Relaxed structures from a DFT study of interstitial H near the interface of monoclinic ZrO2(001) on amorphous SiO2

They can include metastable forms and reference structures, such as a clean host or a free molecule. Learned potentials proposed many of the starting structures, and made any amorphous part.

A periodic cell (HO178Si39Zr50, charge -1), relaxed in r2SCAN:
268
Lattice="11.5549 0 0 0.1303 11.6515 0 0 0 26.6745" pbc="T T T"
O 10.613 1.856 0.106
O 0.577 4.119 0.054
O 2.918 8.704 0.094
O 8.041 8.906 0.109
O 3.494 11.409 0.064
O 1.194 6.809 0.206
O 6.228 4.183 0.302
O 2.814 2.286 0.501
O 0.618 9.389 0.489
O 7.526 0.273 0.61
O 9.779 5.347 0.556
Zr 5.759 11.483 0.647
O 5.491 7.058 0.802
Zr 3.555 6.818 1.008
Zr 10.106 9.083 0.985
Zr 0.818 2.253 1.241
Zr 7.844 4.529 1.228
Zr 9.214 0.792 1.398
Zr 4.786 3.205 1.381
Zr 0.166 5.634 1.595
Zr 2.451 10.181 1.55
Zr 6.89 8.047 1.672
O 1.224 0.321 1.79
O 8.403 2.719 1.811
O 3.673 4.91 1.773
O 5.933 9.814 1.892
O 10.771 7.43 2.035
O 5.526 1.464 2.365
O 10.222 10.787 2.415
O 7.827 6.216 2.469
O 0.936 3.814 2.564
O 3.334 8.448 2.59
O 8.712 8.734 2.736
O 10.925 1.76 2.764
O 6.369 4.049 2.836
O 1.769 6.329 2.815
O 3.913 11.057 2.79
O 3.569 2.866 3.245
O 8.205 0.567 3.287
O 10.438 5.17 3.255
O 1.264 9.817 3.275
O 5.957 7.652 3.519
Zr 0.237 0.01 3.688
Zr 7.221 2.323 3.712
Zr 2.672 4.651 3.737
Zr 9.599 7.039 3.742
Zr 4.904 9.438 3.774
Zr 4.024 1.065 4.04
Zr 8.76 10.399 4.109
Zr 10.964 3.391 4.18
Zr 6.395 5.741 4.185
Zr 1.81 8.012 4.15
O 1.972 0.782 4.444
O 8.949 3.058 4.536
O 4.386 5.43 4.501
O 6.737 10.115 4.487
O 11.348 7.604 4.608
O 5.918 1.341 5.053
O 1.329 3.672 5.137
O 8.299 5.988 5.142
O 10.644 10.651 5.072
O 3.689 8.328 5.188
O 11.267 1.486 5.38
O 6.682 3.817 5.419
O 2.111 6.13 5.444
O 9.058 8.461 5.409
O 4.443 10.819 5.381
O 3.634 2.081 5.934
O 1.389 9.075 5.939
O 8.363 11.425 5.946
O 10.593 4.438 5.994
O 6.021 6.658 6.087
Zr 1.622 1.753 6.343
Zr 6.356 11.059 6.343
Zr 8.562 4.094 6.397
Zr 3.978 6.415 6.427
Zr 10.961 8.693 6.398
Zr 9.995 0.426 6.747
Zr 5.371 2.779 6.748
Zr 0.795 5.112 6.828
Zr 7.778 7.415 6.825
Zr 3.15 9.741 6.784
O 6.805 9.213 7.147
O 2.195 11.554 7.097
O 9.076 2.271 7.187
O 4.42 4.578 7.179
O 11.442 6.924 7.29
O 6.26 1.072 7.692
O 10.975 10.376 7.686
O 1.673 3.394 7.766
O 8.652 5.714 7.812
O 4.045 8.036 7.81
O 0.124 1.299 8.012
O 7.096 3.658 8.043
O 4.844 10.607 7.985
O 2.486 5.971 8.086
O 9.452 8.262 8.089
O 2.017 9.379 8.542
O 8.884 0.088 8.557
O 4.316 2.465 8.593
O 11.245 4.752 8.677
O 6.733 7.108 8.734
Zr 7.992 1.902 8.968
Zr 3.363 4.26 9.042
Zr 5.731 8.895 9.013
Zr 1.117 11.217 8.958
Zr 10.326 6.581 9.148
Zr 4.737 0.615 9.341
Zr 0.174 2.932 9.443
Zr 9.462 9.928 9.414
Zr 7.175 5.266 9.487
Zr 2.524 7.634 9.51
O 2.734 0.255 9.744
O 7.466 9.61 9.799
O 9.729 2.447 9.947
O 5.155 4.972 9.892
O 0.547 7.168 9.988
O 6.643 0.86 10.3
O 11.348 10.23 10.262
O 2.05 3.216 10.386
O 4.459 7.823 10.447
O 9.041 5.434 10.462
O 0.481 1.013 10.635
O 7.413 3.329 10.599
O 5.199 10.327 10.586
O 2.868 5.661 10.687
O 9.779 7.993 10.805
O 4.356 1.619 11.142
O 2.13 8.951 11.158
O 9.039 11.067 11.195
O 11.347 3.917 11.331
Zr 2.332 1.245 11.647
O 6.772 6.195 11.593
Zr 9.293 3.66 11.682
Zr 4.76 5.989 11.696
Zr 7.119 10.564 11.699
Zr 0.124 8.345 11.792
Zr 10.703 0.003 11.924
Zr 6.186 2.217 11.852
Zr 3.881 9.574 11.978
Zr 1.586 4.655 12.115
O 3.037 11.254 12.425
O 5.031 3.892 12.451
Zr 8.486 7.113 12.486
O 7.582 8.851 12.466
O 1.49 6.966 12.634
O 11.043 9.922 12.764
O 7.284 0.692 12.942
O 9.706 1.693 12.893
O 2.599 2.952 12.985
O 7.665 3.101 13.14
O 4.035 7.814 13.082
O 9.439 4.99 13.175
O 5.473 10.656 13.172
O 0.695 0.646 13.25
O 3.317 5.492 13.319
O 10.579 7.132 13.266
Si 4.095 3.177 13.606
O 4.811 1.645 13.695
Si 8.307 1.726 13.737
O 0.484 4.854 13.721
Si 2.742 6.98 13.66
Si 10.677 5.645 14.021
Si 5.025 0.086 14.349
O 1.588 9.898 14.32
O 8.176 7.029 14.469
Si 0.846 11.374 14.58
O 4.299 3.838 15.008
O 2.303 7.49 15.132
O 10.872 11.096 15.118
O 3.912 11.226 15.187
O 6.19 0.237 15.438
O 8.271 1.645 15.352
O 10.488 5.428 15.611
Si 1.647 8.903 15.624
O 9.072 9.189 15.694
O 1.496 0.38 15.832
Si 8.331 7.745 15.901
O 0.1 8.763 16.086
Si 10.462 9.882 16.129
Si 6.954 1.343 16.322
O 6.124 2.716 16.544
Si 4.688 3.511 16.542
O 6.865 7.911 16.531
Si 2.928 11.271 16.491
O 2.521 9.684 16.737
O 3.492 2.647 17.091
O 4.838 5 17.148
O 9.142 6.947 17.081
Si 10.357 5.885 17.158
O 0.179 6.582 17.63
O 10.336 10.487 17.606
O 4.624 7.634 17.701
O 3.368 0.329 17.769
O 7.274 0.666 17.752
Si 6.086 8.332 17.869
O 6.226 9.932 17.949
Si 4.211 6.112 18.129
O 10.102 4.705 18.273
O 2.621 6.013 18.258
Si 2.849 1.896 18.462
O 1.317 1.172 18.703
Si 7.008 11.094 18.771
Si 1.191 6.401 18.875
H 2.312 3.213 18.962
Si 10.044 10.63 19.183
O 6.669 7.754 19.288
O 8.429 10.591 19.4
O 4.027 1.812 19.637
O 4.911 5.801 19.55
O 10.545 0.352 19.733
Si 10.797 4.361 19.737
O 1.31 7.775 19.7
O 0.583 5.263 19.846
Si 0.27 1.346 19.896
O 5.978 11.491 19.94
O 11.154 2.819 19.953
O 10.78 9.406 19.969
Si 6.184 6.523 20.213
O 7.424 5.514 20.403
Si 0.686 8.985 20.544
O 1.755 10.203 20.496
Si 4.775 0.839 20.635
O 9.826 4.777 20.977
O 1.065 0.973 21.301
O 3.623 0.034 21.506
O 5.766 1.747 21.552
Si 8.368 4.979 21.602
Si 2.163 11.341 21.593
O 5.629 6.923 21.697
O 5.273 4.273 22.09
O 0.524 8.557 22.112
O 7.759 3.56 22.159
Si 6.242 3.008 22.395
Si 5.124 5.762 22.711
O 8.37 6.119 22.793
O 1.762 10.674 23.059
O 3.621 5.902 23.229
Si 0.786 9.415 23.455
O 6.08 2.494 23.941
O 6.076 5.852 24.024
Si 7.491 6.596 24.084
O 10.925 9.908 24.051
O 7.264 8.181 24.316
O 10.22 0.706 24.405
O 1.737 4.722 24.414
O 11.366 2.997 24.479
O 8.406 10.462 24.548
O 3.557 1.441 24.635
Si 3.252 5.199 24.646
O 1.378 8.468 24.637
O 10.816 5.519 24.825
Si 4.836 2.44 24.942
Si 9.927 10.855 24.865
O 4.162 3.901 25.02
Si 0.362 4.381 25.119
Si 11.209 1.616 25.258
Si 7.4 9.452 25.331
O 8.248 6.042 25.421
O 1.149 1.05 25.709
O 3.474 6.22 25.827
O 6.059 10.24 25.752
Si 9.804 6.244 25.851
Si 2.781 1.085 26.016
O 10.241 7.762 26.068
Si 1.419 8.289 26.236
O 5.276 1.837 26.404
O 10.069 10.858 26.489

A periodic cell (HO178Si39Zr50, charge +1), relaxed in r2SCAN:
268
Lattice="11.5549 0 0 0.1303 11.6515 0 0 0 26.6745" pbc="T T T"
O 0.56 4.117 0.042
O 10.607 1.843 0.1
O 2.902 8.703 0.079
O 8.024 8.903 0.099
O 3.491 11.413 0.063
O 1.185 6.795 0.194
O 6.231 4.202 0.307
O 2.8 2.296 0.481
O 9.752 5.345 0.533
O 0.601 9.38 0.491
O 7.507 0.266 0.613
O 5.487 7.078 0.747
Zr 5.734 11.488 0.7
Zr 3.564 6.824 0.985
Zr 10.093 9.077 0.991
Zr 0.809 2.244 1.243
Zr 7.845 4.511 1.251
Zr 9.197 0.78 1.401
Zr 4.787 3.215 1.4
Zr 2.439 10.175 1.547
Zr 0.154 5.625 1.596
Zr 6.879 8.032 1.676
O 1.219 0.316 1.785
O 8.393 2.699 1.824
O 3.674 4.924 1.766
O 5.942 9.804 1.905
O 10.752 7.416 2.026
O 5.514 1.453 2.367
O 10.209 10.771 2.408
O 7.808 6.203 2.474
O 0.921 3.805 2.556
O 3.322 8.432 2.573
O 8.699 8.716 2.735
O 10.912 1.745 2.761
O 6.355 4.027 2.843
O 1.742 6.314 2.819
O 3.917 11.046 2.773
O 3.55 2.857 3.23
O 10.407 5.149 3.237
O 8.187 0.544 3.287
O 1.256 9.806 3.269
O 5.92 7.623 3.498
Zr 7.21 2.301 3.725
Zr 2.652 4.641 3.738
Zr 9.582 7.02 3.744
Zr 0.351 11.648 3.686
Zr 4.888 9.42 3.774
Zr 4.006 1.056 4.04
Zr 1.794 7.999 4.145
Zr 8.742 10.379 4.112
Zr 10.947 3.377 4.176
Zr 6.376 5.724 4.192
O 1.96 0.762 4.442
O 8.936 3.034 4.547
O 4.37 5.397 4.515
O 6.722 10.078 4.499
O 11.333 7.583 4.605
O 5.898 1.321 5.056
O 1.309 3.659 5.129
O 8.28 5.971 5.145
O 10.626 10.636 5.067
O 3.67 8.311 5.182
O 11.253 1.47 5.377
O 6.669 3.799 5.427
O 2.096 6.114 5.449
O 9.043 8.442 5.412
O 4.424 10.803 5.377
O 3.614 2.08 5.922
O 1.37 9.064 5.932
O 8.343 11.414 5.942
O 10.574 4.431 5.986
O 6.002 6.654 6.08
Zr 1.606 1.736 6.338
Zr 6.337 11.037 6.344
Zr 8.547 4.077 6.402
Zr 3.961 6.394 6.43
Zr 10.946 8.674 6.394
Zr 9.977 0.411 6.741
Zr 5.351 2.762 6.749
Zr 0.775 5.096 6.822
Zr 7.761 7.397 6.826
Zr 3.131 9.723 6.778
O 2.18 11.537 7.101
O 9.066 2.258 7.201
O 4.418 4.568 7.203
O 6.794 9.196 7.162
O 11.428 6.909 7.298
O 6.242 1.055 7.699
O 10.953 10.36 7.683
O 1.647 3.379 7.758
O 8.629 5.697 7.82
O 4.023 8.019 7.811
O 0.105 1.279 8.009
O 4.827 10.588 7.985
O 7.075 3.637 8.051
O 2.468 5.948 8.098
O 9.434 8.24 8.094
O 1.99 9.352 8.54
O 8.857 0.065 8.554
O 4.277 2.431 8.581
O 11.211 4.729 8.673
O 6.692 7.074 8.735
Zr 1.093 11.189 8.947
Zr 7.969 1.879 8.969
Zr 3.337 4.231 9.044
Zr 5.705 8.87 9.01
Zr 10.308 6.558 9.143
Zr 4.723 0.593 9.336
Zr 0.146 2.909 9.428
Zr 9.437 9.911 9.399
Zr 7.141 5.242 9.487
Zr 2.498 7.609 9.503
O 2.721 0.208 9.753
O 7.448 9.573 9.81
O 5.129 4.906 9.941
O 9.708 2.415 9.967
O 0.526 7.142 10
O 6.617 0.838 10.313
O 11.316 10.2 10.261
O 2.011 3.19 10.371
O 9.003 5.426 10.482
O 4.427 7.792 10.456
O 0.459 0.981 10.621
O 7.389 3.307 10.604
O 5.18 10.3 10.589
O 2.844 5.627 10.709
O 9.759 7.963 10.817
O 4.332 1.633 11.136
O 2.1 8.938 11.163
O 9.013 11.056 11.193
O 11.319 3.91 11.331
Zr 2.313 1.206 11.615
O 6.736 6.176 11.603
Zr 9.269 3.646 11.674
Zr 4.73 5.96 11.712
Zr 7.106 10.53 11.691
Zr 0.099 8.33 11.789
Zr 6.158 2.212 11.854
Zr 10.802 11.64 11.902
Zr 3.851 9.545 11.967
Zr 1.545 4.629 12.105
Zr 8.472 7.079 12.444
O 7.593 8.824 12.475
O 3.047 11.241 12.454
O 5.015 3.865 12.581
O 1.463 6.948 12.643
O 11.045 9.924 12.777
O 9.681 1.661 12.92
O 2.542 2.909 12.942
O 7.239 0.681 12.969
O 7.643 3.095 13.136
O 3.999 7.796 13.098
O 0.674 0.636 13.237
O 9.424 4.965 13.184
O 5.491 10.598 13.174
O 10.557 7.119 13.287
O 3.292 5.457 13.363
Si 4.007 3.1 13.62
O 4.763 1.588 13.702
Si 8.273 1.722 13.734
O 0.468 4.837 13.745
Si 2.713 6.948 13.664
Si 10.658 5.625 14.018
Si 5.029 0.04 14.317
O 1.566 9.88 14.337
O 8.148 6.97 14.461
Si 0.812 11.356 14.544
O 3.921 3.569 15.125
O 10.859 11.094 15.139
O 2.275 7.457 15.151
O 3.931 11.099 15.152
O 8.196 1.691 15.364
O 6.121 0.246 15.486
O 10.458 5.407 15.629
Si 1.592 8.857 15.61
O 9.034 9.175 15.652
O 1.503 0.368 15.799
Si 8.306 7.727 15.848
O 11.603 8.719 16.068
Si 10.424 9.853 16.094
Si 6.886 1.386 16.313
Si 2.902 11.179 16.374
O 6.84 7.911 16.501
O 5.993 2.74 16.55
Si 4.598 3.583 16.569
O 2.452 9.65 16.752
O 4.79 5.155 16.921
Si 10.33 5.912 17.145
O 9.1 6.957 17.088
O 3.405 0.293 17.641
O 3.491 2.961 17.561
O 0.17 6.571 17.624
O 10.284 10.426 17.585
O 4.632 7.748 17.746
O 7.218 0.776 17.779
Si 6.13 8.394 17.839
Si 4.218 6.195 18.014
O 6.354 9.972 17.968
O 2.646 6.071 18.253
Si 3.058 1.673 18.42
O 10.021 4.8 18.365
O 1.481 1.69 18.753
Si 7.065 11.179 18.794
Si 1.201 6.445 18.852
Si 10.11 10.703 19.15
O 6.727 7.753 19.252
O 5.002 5.74 19.381
O 10.769 0.411 19.526
H 8.063 5.463 19.488
O 8.507 10.791 19.451
O 3.973 1.736 19.736
O 1.283 7.815 19.677
Si 10.826 4.419 19.766
O 0.649 5.255 19.81
Si 0.366 1.47 19.91
O 5.971 11.483 19.945
O 11.124 2.874 20.043
O 10.807 9.505 20.001
Si 6.133 6.564 20.135
O 7.522 5.531 20.301
O 1.804 10.231 20.499
Si 0.704 9.029 20.555
Si 4.811 0.79 20.733
O 9.861 4.881 21.01
O 1.163 1.007 21.264
O 5.82 1.752 21.551
O 5.645 6.855 21.626
Si 2.191 11.336 21.642
O 3.799 11.648 21.599
Si 8.448 4.989 21.72
O 5.328 4.274 22.025
O 0.549 8.571 22.103
O 7.785 3.586 22.154
Si 6.259 3.008 22.427
Si 5.108 5.733 22.699
O 8.299 6.207 22.749
O 1.725 10.693 23.074
O 3.602 5.872 23.17
Si 0.756 9.416 23.473
O 6.09 2.513 23.952
O 6.063 5.866 23.989
O 10.877 9.9 24.014
Si 7.447 6.661 24.109
O 7.194 8.228 24.31
O 10.217 0.698 24.391
O 1.711 4.726 24.385
O 11.355 2.986 24.466
O 8.375 10.478 24.542
O 3.566 1.442 24.631
Si 3.223 5.202 24.623
O 1.353 8.47 24.637
O 10.789 5.504 24.797
O 4.163 3.915 24.948
Si 9.901 10.854 24.862
Si 4.829 2.449 24.961
Si 0.344 4.373 25.113
Si 11.204 1.606 25.257
O 8.248 6.063 25.371
Si 7.364 9.492 25.355
O 1.147 1.036 25.682
O 3.466 6.238 25.778
Si 9.8 6.249 25.839
O 6.025 10.27 25.767
Si 2.775 1.084 26.013
O 10.237 7.764 26.049
Si 1.399 8.28 26.242
O 5.273 1.864 26.414
O 10.057 10.846 26.478

A periodic cell (HO178Si39Zr50, net moment 1 μB), relaxed in r2SCAN:
268
Lattice="11.5549 0 0 0.1303 11.6515 0 0 0 26.6745" pbc="T T T"
O 0.552 4.121 0.049
O 10.598 1.853 0.101
O 2.901 8.708 0.086
O 8.022 8.917 0.106
O 3.48 11.415 0.062
O 1.181 6.806 0.199
O 6.214 4.194 0.305
O 2.796 2.295 0.493
O 9.749 5.351 0.543
O 0.599 9.387 0.489
O 7.506 0.274 0.613
Zr 5.735 11.49 0.671
O 5.481 7.068 0.774
Zr 3.551 6.823 0.989
Zr 10.087 9.082 0.983
Zr 0.801 2.253 1.239
Zr 7.831 4.524 1.234
Zr 9.195 0.79 1.398
Zr 4.773 3.213 1.389
Zr 2.434 10.182 1.547
Zr 0.146 5.633 1.59
Zr 6.875 8.043 1.669
O 1.209 0.32 1.786
O 8.386 2.714 1.817
O 3.66 4.921 1.77
O 5.925 9.81 1.897
O 10.75 7.426 2.03
O 5.509 1.463 2.368
O 10.203 10.782 2.41
O 7.806 6.212 2.471
O 0.916 3.813 2.558
O 3.316 8.442 2.581
O 8.695 8.727 2.735
O 10.907 1.755 2.76
O 6.35 4.042 2.84
O 1.739 6.323 2.818
O 3.904 11.054 2.78
O 3.546 2.863 3.236
O 10.409 5.161 3.243
O 8.185 0.558 3.287
O 1.248 9.813 3.272
O 5.927 7.639 3.507
Zr 0.217 0.005 3.683
Zr 7.204 2.315 3.715
Zr 2.649 4.649 3.733
Zr 9.578 7.031 3.74
Zr 4.884 9.429 3.77
Zr 4.005 1.063 4.037
Zr 1.791 8.007 4.144
Zr 8.74 10.391 4.106
Zr 10.943 3.386 4.174
Zr 6.374 5.735 4.185
O 1.955 0.774 4.441
O 8.931 3.046 4.543
O 4.367 5.413 4.51
O 6.719 10.097 4.492
O 11.329 7.593 4.606
O 5.897 1.331 5.055
O 1.306 3.667 5.13
O 8.277 5.98 5.143
O 10.623 10.644 5.068
O 3.668 8.319 5.185
O 11.248 1.479 5.376
O 6.664 3.808 5.423
O 2.093 6.122 5.448
O 9.039 8.451 5.41
O 4.422 10.81 5.377
O 3.612 2.085 5.924
O 1.369 9.069 5.935
O 8.342 11.42 5.943
O 10.572 4.437 5.987
O 6 6.658 6.082
Zr 1.603 1.745 6.335
Zr 6.336 11.046 6.34
Zr 8.544 4.086 6.398
Zr 3.96 6.403 6.427
Zr 10.943 8.682 6.392
Zr 9.975 0.419 6.74
Zr 5.351 2.77 6.746
Zr 0.773 5.103 6.821
Zr 7.759 7.404 6.822
Zr 3.13 9.73 6.777
O 2.175 11.543 7.095
O 9.062 2.265 7.196
O 4.416 4.576 7.198
O 6.788 9.202 7.154
O 11.425 6.917 7.296
O 6.241 1.063 7.696
O 10.953 10.367 7.683
O 1.648 3.387 7.755
O 8.629 5.706 7.816
O 4.024 8.026 7.811
O 0.104 1.288 8.006
O 7.075 3.646 8.049
O 4.826 10.597 7.982
O 2.468 5.956 8.096
O 9.432 8.249 8.091
O 1.994 9.362 8.541
O 8.86 0.075 8.554
O 4.281 2.442 8.579
O 11.213 4.738 8.672
O 6.696 7.085 8.736
Zr 1.094 11.199 8.945
Zr 7.97 1.889 8.968
Zr 3.34 4.241 9.042
Zr 5.707 8.88 9.008
Zr 10.306 6.569 9.143
Zr 4.725 0.604 9.333
Zr 0.146 2.919 9.426
Zr 9.441 9.918 9.4
Zr 7.145 5.251 9.489
Zr 2.503 7.618 9.505
O 2.72 0.226 9.741
O 7.449 9.59 9.8
O 5.133 4.915 9.941
O 9.707 2.425 9.962
O 0.528 7.149 9.996
O 6.619 0.848 10.31
O 11.322 10.21 10.259
O 2.014 3.2 10.364
O 9.008 5.428 10.472
O 4.434 7.802 10.455
O 0.458 0.991 10.619
O 7.39 3.316 10.602
O 5.18 10.31 10.582
O 2.852 5.638 10.705
O 9.762 7.974 10.81
O 4.333 1.644 11.127
O 2.106 8.941 11.161
O 9.017 11.065 11.191
O 11.321 3.913 11.326
Zr 2.314 1.215 11.611
O 6.741 6.18 11.61
Zr 9.271 3.656 11.676
Zr 4.735 5.965 11.718
Zr 7.106 10.545 11.685
Zr 0.101 8.334 11.788
Zr 6.158 2.22 11.855
Zr 10.806 11.647 11.907
Zr 3.86 9.548 11.966
Zr 1.55 4.637 12.102
O 3.047 11.244 12.434
Zr 8.471 7.095 12.471
O 7.586 8.838 12.463
O 5.016 3.872 12.584
O 1.47 6.952 12.637
O 11.042 9.927 12.771
O 9.682 1.671 12.918
O 2.546 2.916 12.932
O 7.243 0.692 12.961
O 7.646 3.104 13.133
O 4.005 7.794 13.092
O 0.683 0.643 13.232
O 9.425 4.977 13.182
O 5.492 10.609 13.163
O 10.565 7.125 13.274
O 3.293 5.462 13.363
Si 4.007 3.103 13.625
O 4.765 1.591 13.687
Si 8.275 1.731 13.736
O 0.468 4.84 13.727
Si 2.716 6.954 13.666
Si 10.663 5.634 14.022
Si 5.034 0.046 14.314
O 1.569 9.892 14.331
O 8.166 7.009 14.469
Si 0.822 11.37 14.547
O 3.904 3.551 15.129
O 2.272 7.472 15.142
O 3.93 11.104 15.135
O 10.866 11.116 15.13
O 8.195 1.697 15.361
O 6.127 0.255 15.473
O 10.483 5.422 15.621
Si 1.594 8.872 15.612
O 9.036 9.211 15.656
O 1.518 0.383 15.795
Si 8.329 7.748 15.88
O 11.604 8.746 16.062
Si 10.428 9.882 16.101
Si 6.882 1.395 16.317
Si 2.916 11.191 16.373
O 5.985 2.745 16.532
O 6.871 7.912 16.535
Si 4.593 3.6 16.575
O 2.458 9.666 16.747
O 4.765 5.173 16.886
O 9.171 6.992 17.074
Si 10.373 5.916 17.154
O 3.437 0.307 17.625
O 3.497 2.969 17.571
O 0.215 6.597 17.607
O 10.309 10.469 17.586
O 4.644 7.751 17.732
O 7.209 0.771 17.772
Si 6.149 8.375 17.886
Si 4.244 6.199 18.034
O 6.368 9.968 17.974
O 10.122 4.763 18.309
O 2.667 6.075 18.274
Si 3.078 1.675 18.427
O 1.504 1.659 18.757
Si 7.069 11.173 18.798
Si 1.22 6.458 18.86
Si 10.126 10.732 19.156
O 6.712 7.762 19.293
O 5.043 5.718 19.353
O 8.522 10.811 19.447
O 10.778 0.439 19.545
H 8.252 2.659 19.495
O 3.994 1.735 19.74
O 1.307 7.848 19.662
Si 10.815 4.449 19.776
O 0.639 5.304 19.836
Si 0.384 1.495 19.922
O 11.181 2.906 20.047
O 10.828 9.533 19.998
O 5.985 11.488 19.955
Si 6.209 6.489 20.154
O 7.455 5.508 20.403
Si 0.724 9.047 20.547
O 1.823 10.253 20.506
Si 4.837 0.805 20.748
O 9.865 4.872 21.021
O 1.181 1.025 21.278
O 3.687 0.015 21.616
O 5.843 1.761 21.566
Si 8.391 5.033 21.632
O 5.539 6.879 21.589
Si 2.21 11.356 21.648
O 5.276 4.255 22.064
O 0.562 8.591 22.099
O 7.791 3.614 22.211
Si 6.28 3.037 22.432
Si 5.093 5.753 22.666
O 8.361 6.199 22.784
O 1.738 10.709 23.083
O 3.594 5.876 23.193
Si 0.769 9.429 23.467
O 6.084 2.508 23.959
O 6.059 5.883 23.961
O 10.892 9.909 24.024
Si 7.465 6.64 24.079
O 7.215 8.215 24.316
O 10.214 0.705 24.393
O 1.715 4.726 24.409
O 11.35 2.997 24.471
O 8.381 10.479 24.545
O 3.554 1.449 24.633
Si 3.232 5.202 24.631
O 1.359 8.479 24.637
O 10.789 5.517 24.814
Si 9.905 10.859 24.861
Si 4.827 2.451 24.954
O 4.154 3.912 25
Si 0.339 4.383 25.115
Si 11.196 1.617 25.256
Si 7.371 9.479 25.34
O 8.22 6.064 25.401
O 1.138 1.052 25.697
O 3.462 6.238 25.796
Si 9.778 6.25 25.84
O 6.033 10.266 25.758
Si 2.769 1.091 26.014
O 10.223 7.765 26.059
Si 1.401 8.289 26.238
O 5.26 1.85 26.413
O 10.057 10.855 26.48
